Relaxed crystal structures

MgCoTi2O6 (R3), relaxed in HSE06:
{"group": "R3", "cell": {"a": 5.049, "c": 13.888}, "sites": [["Mg", "3a", 0, 0, 0.3557], ["Co", "3a", 0, 0, 0.6442], ["Ti", "3a", 0, 0, 0.1458], ["Ti", "3a", 0, 0, 0.8558], ["O", "9b", 0.3155, 0.0233, 0.2471], ["O", "9b", 0.6833, 0.9796, 0.7555]]}

CrTi4TaO12 (Cmmm), relaxed in HSE06:
{"group": "Cmmm", "cell": {"a": 6.529, "b": 6.482, "c": 8.926}, "sites": [["Cr", "2a", 0, 0, 0], ["Ta", "2c", 0.5, 0, 0.5], ["Ti", "4k", 0, 0, 0.3238], ["Ti", "4l", 0, 0.5, 0.1591], ["O", "4g", 0.3078, 0, 0], ["O", "8o", 0.3036, 0, 0.3325], ["O", "4j", 0, 0.1943, 0.5], ["O", "8n", 0, 0.1968, 0.1704]]}

AlCrTi2Ta2O12 (Cmmm), relaxed in HSE06:
{"group": "Cmmm", "cell": {"a": 6.52, "b": 6.477, "c": 8.924}, "sites": [["Cr", "2a", 0, 0, 0], ["Al", "2c", 0.5, 0, 0.5], ["Ti", "4k", 0, 0, 0.3404], ["Ta", "4l", 0, 0.5, 0.1746], ["O", "4g", 0.3047, 0, 0], ["O", "8o", 0.3054, 0, 0.3399], ["O", "4j", 0, 0.1967, 0.5], ["O", "8n", 0, 0.1946, 0.1707]]}

MgNiTi4O10 (Pmma), relaxed in HSE06:
{"group": "Pmma", "cell": {"a": 9.975, "b": 3.743, "c": 9.635}, "sites": [["Ni", "2e", 0.25, 0, 0.1937], ["Mg", "2f", 0.25, 0.5, 0.6954], ["Ti", "4i", 0.5674, 0, 0.1336], ["Ti", "4j", 0.5675, 0.5, 0.6342], ["O", "2e", 0.25, 0, 0.7833], ["O", "2f", 0.25, 0.5, 0.2787], ["O", "4i", 0.112, 0, 0.0467], ["O", "4j", 0.1126, 0.5, 0.5455], ["O", "4i", 0.0616, 0, 0.3151], ["O", "4j", 0.0623, 0.5, 0.8136]]}

CrTi3O8 (Cmmm), relaxed in HSE06:
{"group": "Cmmm", "cell": {"a": 6.392, "b": 6.423, "c": 5.871}, "sites": [["Cr", "2a", 0, 0, 0], ["Ti", "2d", 0, 0, 0.5], ["Ti", "4l", 0, 0.5, 0.2495], ["O", "4g", 0.2975, 0, 0], ["O", "4h", 0.3054, 0, 0.5], ["O", "8n", 0, 0.1946, 0.2462]]}

MgNiHfTi3O10 (P2/m), relaxed in HSE06:
{"group": "P2/m", "cell": {"a": 10.074, "b": 3.811, "c": 9.786, "beta": 89.06}, "sites": [["Ni", "2m", 0.243, 0, 0.1874], ["Mg", "2n", 0.2466, 0.5, 0.6973], ["Ti", "2m", 0.5734, 0, 0.1291], ["Ti", "2m", 0.9338, 0, 0.1349], ["Hf", "2n", 0.5704, 0.5, 0.6413], ["Ti", "2n", 0.9377, 0.5, 0.6353], ["O", "2m", 0.2493, 0, 0.7857], ["O", "2n", 0.2365, 0.5, 0.2695], ["O", "2m", 0.1096, 0, 0.0442], ["O", "2m", 0.3873, 0, 0.0467], ["O", "2n", 0.113, 0.5, 0.541], ["O", "2n", 0.3847, 0.5, 0.5545], ["O", "2m", 0.0551, 0, 0.3135], ["O", "2m", 0.4331, 0, 0.2974], ["O", "2n", 0.0641, 0.5, 0.8128], ["O", "2n", 0.4322, 0.5, 0.823]]}

MgNiZrTi3O10 (P2/m), relaxed in HSE06:
{"group": "P2/m", "cell": {"a": 10.085, "b": 3.811, "c": 9.799, "beta": 88.96}, "sites": [["Ni", "2m", 0.2424, 0, 0.1867], ["Mg", "2n", 0.2466, 0.5, 0.6979], ["Ti", "2m", 0.5735, 0, 0.1289], ["Ti", "2m", 0.9337, 0, 0.1349], ["Zr", "2n", 0.5717, 0.5, 0.6411], ["Ti", "2n", 0.9384, 0.5, 0.6355], ["O", "2m", 0.2491, 0, 0.7856], ["O", "2n", 0.235, 0.5, 0.2684], ["O", "2m", 0.1094, 0, 0.0439], ["O", "2m", 0.3874, 0, 0.0468], ["O", "2n", 0.1132, 0.5, 0.5406], ["O", "2n", 0.3849, 0.5, 0.5547], ["O", "2m", 0.0545, 0, 0.3134], ["O", "2m", 0.4333, 0, 0.2962], ["O", "2n", 0.0642, 0.5, 0.8127], ["O", "2n", 0.431, 0.5, 0.8235]]}

MgNiTi3SnO10 (P2/m), relaxed in HSE06:
{"group": "P2/m", "cell": {"a": 10.033, "b": 3.787, "c": 9.812, "beta": 89.46}, "sites": [["Ni", "2m", 0.2465, 0, 0.1885], ["Mg", "2n", 0.2468, 0.5, 0.6974], ["Ti", "2m", 0.5714, 0, 0.1291], ["Ti", "2m", 0.9339, 0, 0.1335], ["Sn", "2n", 0.571, 0.5, 0.6383], ["Ti", "2n", 0.9368, 0.5, 0.6342], ["O", "2m", 0.2499, 0, 0.7874], ["O", "2n", 0.2406, 0.5, 0.2708], ["O", "2m", 0.1101, 0, 0.0451], ["O", "2m", 0.3868, 0, 0.0452], ["O", "2n", 0.1129, 0.5, 0.542], ["O", "2n", 0.3845, 0.5, 0.5576], ["O", "2m", 0.0561, 0, 0.3145], ["O", "2m", 0.4294, 0, 0.3001], ["O", "2n", 0.0635, 0.5, 0.8129], ["O", "2n", 0.439, 0.5, 0.8215]]}

MgNiTi3SnO10 (P-1), relaxed in HSE06:
{"group": "P-1", "cell": {"a": 10.143, "b": 5.111, "c": 7.079, "alpha": 89.12, "beta": 110.41, "gamma": 90.16}, "sites": [["Sn", "1a", 0, 0, 0], ["Sn", "1e", 0.5, 0.5, 0], ["Ti", "1b", 0, 0, 0.5], ["Ti", "1h", 0.5, 0.5, 0.5], ["Ti", "2i", 0.1408, 0.4927, 0.2296], ["Ti", "2i", 0.6402, -0.0118, 0.2288], ["Ni", "2i", 0.1243, 0.5053, 0.7159], ["Mg", "2i", 0.63, 0.0019, 0.7207], ["O", "2i", 0.0077, 0.8081, 0.2627], ["O", "2i", 0.5069, 0.3075, 0.2623], ["O", "2i", 0.0745, 0.3283, 0.432], ["O", "2i", 0.0909, 0.6574, 0.9659], ["O", "2i", 0.5745, 0.8262, 0.4317], ["O", "2i", 0.5876, 0.1553, 0.9633], ["O", "2i", 0.1861, 0.176, 0.1557], ["O", "2i", 0.1891, 0.8681, 0.6497], ["O", "2i", 0.6891, 0.6744, 0.1548], ["O", "2i", 0.6892, 0.3661, 0.6505]]}

MgNiTi3SnO10 (P-1), relaxed in HSE06:
{"group": "P-1", "cell": {"a": 10.037, "b": 7.592, "c": 5.253, "alpha": 111.21, "beta": 89.11, "gamma": 90.02}, "sites": [["Ni", "2i", 0.246, 0.8434, 0.3824], ["Mg", "2i", 0.2442, 0.3474, 0.3819], ["Sn", "2i", 0.5704, 0.8175, 0.272], ["Ti", "2i", 0.5694, 0.3219, 0.2687], ["Ti", "2i", 0.9367, 0.8163, 0.2681], ["Ti", "2i", 0.9326, 0.3174, 0.2712], ["O", "2i", 0.2453, 0.1409, 0.5491], ["O", "2i", 0.2448, 0.6364, 0.5629], ["O", "2i", 0.1115, 0.7712, 0.0889], ["O", "2i", 0.1119, 0.2736, 0.0817], ["O", "2i", 0.3823, 0.7711, 0.0856], ["O", "2i", 0.3912, 0.2746, 0.1198], ["O", "2i", 0.0617, 0.9083, 0.6307], ["O", "2i", 0.058, 0.4045, 0.6215], ["O", "2i", 0.4328, 0.8968, 0.6136], ["O", "2i", 0.4368, 0.414, 0.6276]]}

MgNiZrTi3O10 (P-1), relaxed in HSE06:
{"group": "P-1", "cell": {"a": 10.106, "b": 5.154, "c": 7.104, "alpha": 89.34, "beta": 110.22, "gamma": 89.72}, "sites": [["Zr", "1a", 0, 0, 0], ["Zr", "1e", 0.5, 0.5, 0], ["Ti", "1b", 0, 0, 0.5], ["Ti", "1h", 0.5, 0.5, 0.5], ["Ti", "2i", 0.1407, 0.4923, 0.2282], ["Ti", "2i", 0.64, 0.9883, 0.2273], ["Ni", "2i", 0.1228, 0.5035, 0.7112], ["Mg", "2i", 0.6282, 0.001, 0.7146], ["O", "2i", 0.0097, 0.8063, 0.2661], ["O", "2i", 0.5092, 0.3052, 0.2659], ["O", "2i", 0.0746, 0.3261, 0.4308], ["O", "2i", 0.0905, 0.6526, 0.965], ["O", "2i", 0.5744, 0.8237, 0.4303], ["O", "2i", 0.5875, 0.1504, 0.9626], ["O", "2i", 0.1884, 0.1773, 0.1585], ["O", "2i", 0.1891, 0.8674, 0.6519], ["O", "2i", 0.691, 0.6753, 0.1577], ["O", "2i", 0.6893, 0.3656, 0.6526]]}
